Relaxed point defects in Ni5Pt (Cmmm)

Each is one defect in a periodic cell, named by the atoms that it adds and removes. Nearby atoms may have rearranged, and its site needn't be the most stable one. Unless it was free, the lattice is the bulk crystal's, which may come from another functional.

One Pt vacancy (Ni60Pt11, net moment 49.6 μB), relaxed in r2SCAN:
71
Lattice="5.3794 -5.3358 -7.1704 -5.3794 -5.3358 -7.1704 -5.3794 5.3358 -7.1704" pbc="T T T"
Ni -5.317 -5.336 -17.985
Ni -3.586 -3.545 -17.968
Ni -7.159 -3.509 -17.932
Pt -3.586 -5.336 -16.169
Ni -1.793 -7.163 -16.139
Ni -5.379 -3.508 -16.139
Ni -1.793 -3.508 -16.139
Ni -7.173 -1.828 -16.128
Ni -3.586 -1.83 -16.132
Ni -1.779 -8.845 -14.335
Ni -5.377 -5.336 -14.347
Ni -1.795 -5.336 -14.347
Ni -7.18 -3.5 -14.336
Ni -3.586 -3.508 -14.347
Ni -5.393 -1.827 -14.335
Ni -1.779 -1.827 -14.335
Ni -10.696 0 -14.281
Ni -7.235 0 -14.281
Ni -3.586 0 -14.333
Ni 0.048 -8.888 -12.548
Ni -1.788 -7.163 -12.548
Pt -3.586 -5.336 -12.548
Pt 0.01 -5.336 -12.548
Ni -5.384 -3.509 -12.548
Ni -1.788 -3.509 -12.548
Ni -7.221 -1.784 -12.548
Ni -3.586 -1.817 -12.548
Ni 0.048 -1.784 -12.548
Pt -5.414 0 -12.548
Pt -1.759 0 -12.548
Ni 0.008 -7.172 -10.76
Ni -7.18 -3.5 -10.76
Ni 0.008 -3.5 -10.76
Ni -5.393 -1.827 -10.761
Ni -1.779 -1.827 -10.761
Ni 1.793 -1.791 -10.798
Ni -7.235 0 -10.815
Ni -3.586 0 -10.763
Ni -5.393 1.827 -10.761
Ni -5.377 -5.336 -10.749
Ni -1.795 -5.336 -10.749
Ni 1.793 -5.336 -10.737
Ni -3.586 -3.508 -10.749
Pt -0.008 -5.336 -8.953
Pt 3.594 -5.336 -8.953
Ni -5.379 -3.508 -8.958
Ni -1.793 -3.508 -8.958
Ni 1.793 -3.506 -8.962
Ni -3.586 -1.83 -8.965
Ni 0 -1.828 -8.968
Pt -5.387 0 -8.973
Pt -1.785 0 -8.973
Ni -3.586 1.83 -8.965
Ni -5.379 3.508 -8.958
Pt -3.586 -5.336 -8.927
Ni -0.014 -3.509 -7.165
Ni -5.371 -1.836 -7.166
Ni -1.801 -1.836 -7.166
Ni 1.793 -1.828 -7.177
Ni -3.586 0 -7.189
Ni -5.371 1.836 -7.166
Ni -3.586 -3.545 -7.128
Ni -3.586 3.545 -7.128
Ni -1.841 -3.552 -5.378
Ni 1.793 -3.519 -5.378
Ni -3.586 -1.853 -5.378
Ni -0.005 -1.827 -5.378
Pt -1.803 0 -5.378
Ni -3.586 1.853 -5.378
Ni -1.801 -1.836 -3.59
Ni 1.793 -1.828 -3.579

One Ni vacancy (Ni59Pt12, net moment 49.5 μB), relaxed in r2SCAN:
71
Lattice="5.3794 -5.3358 -7.1704 -5.3794 -5.3358 -7.1704 -5.3794 5.3358 -7.1704" pbc="T T T"
Ni -7.169 -3.504 -17.937
Ni -3.589 -3.504 -17.937
Ni -1.794 -7.155 -16.133
Pt -3.593 -5.336 -16.141
Ni -5.379 -3.503 -16.142
Ni -1.794 -3.517 -16.133
Ni -7.186 -1.826 -16.123
Ni -3.573 -1.826 -16.123
Ni -1.781 -8.832 -14.341
Ni -1.79 -5.336 -14.341
Ni -7.168 -3.515 -14.341
Ni -3.591 -3.515 -14.341
Ni -5.379 -1.833 -14.341
Ni -1.781 -1.84 -14.341
Ni 0 -8.835 -12.558
Ni -7.186 -1.826 -12.559
Ni -3.573 -1.826 -12.559
Ni 0 -1.837 -12.558
Pt -9.022 0 -12.604
Pt -5.379 0 -12.559
Pt -1.736 0 -12.604
Ni -1.794 -7.155 -12.549
Pt -3.593 -5.336 -12.541
Pt 0 -5.336 -12.517
Ni -5.379 -3.503 -12.54
Ni -1.794 -3.517 -12.549
Ni -5.379 -1.825 -10.764
Ni -1.79 -1.832 -10.767
Ni 1.79 -1.832 -10.767
Ni -7.199 0 -10.79
Ni -3.559 0 -10.79
Ni 0 0 -10.774
Ni -5.379 1.825 -10.764
Ni 0 -7.161 -10.747
Ni -1.82 -5.336 -10.721
Ni 1.82 -5.336 -10.721
Ni -7.169 -3.504 -10.744
Ni -3.589 -3.504 -10.744
Ni 0 -3.511 -10.747
Pt 0 -5.336 -8.952
Ni -5.379 -3.499 -8.953
Ni -1.807 -3.51 -8.953
Ni 1.807 -3.51 -8.953
Ni -3.585 -1.819 -8.962
Ni 0 -1.832 -8.972
Pt -5.379 0 -8.994
Pt -1.787 0 -8.97
Ni -3.585 1.819 -8.962
Ni -5.379 3.499 -8.953
Pt -3.643 -5.336 -8.907
Pt 3.643 -5.336 -8.907
Ni -1.811 -5.336 -7.17
Ni 1.811 -5.336 -7.17
Ni -3.599 -3.496 -7.17
Ni 0 -3.503 -7.17
Ni -5.379 -1.818 -7.17
Ni -1.789 -1.821 -7.17
Ni 1.789 -1.821 -7.17
Ni -3.59 0 -7.17
Ni 0 0 -7.17
Ni -5.379 1.818 -7.17
Ni -3.599 3.496 -7.17
Ni -1.807 -3.51 -5.388
Ni 1.807 -3.51 -5.388
Ni -3.585 -1.819 -5.378
Ni 0 -1.832 -5.369
Pt -1.787 0 -5.37
Ni -3.585 1.819 -5.378
Ni -1.79 -1.832 -3.574
Ni 1.79 -1.832 -3.574
Ni 0 0 -3.567
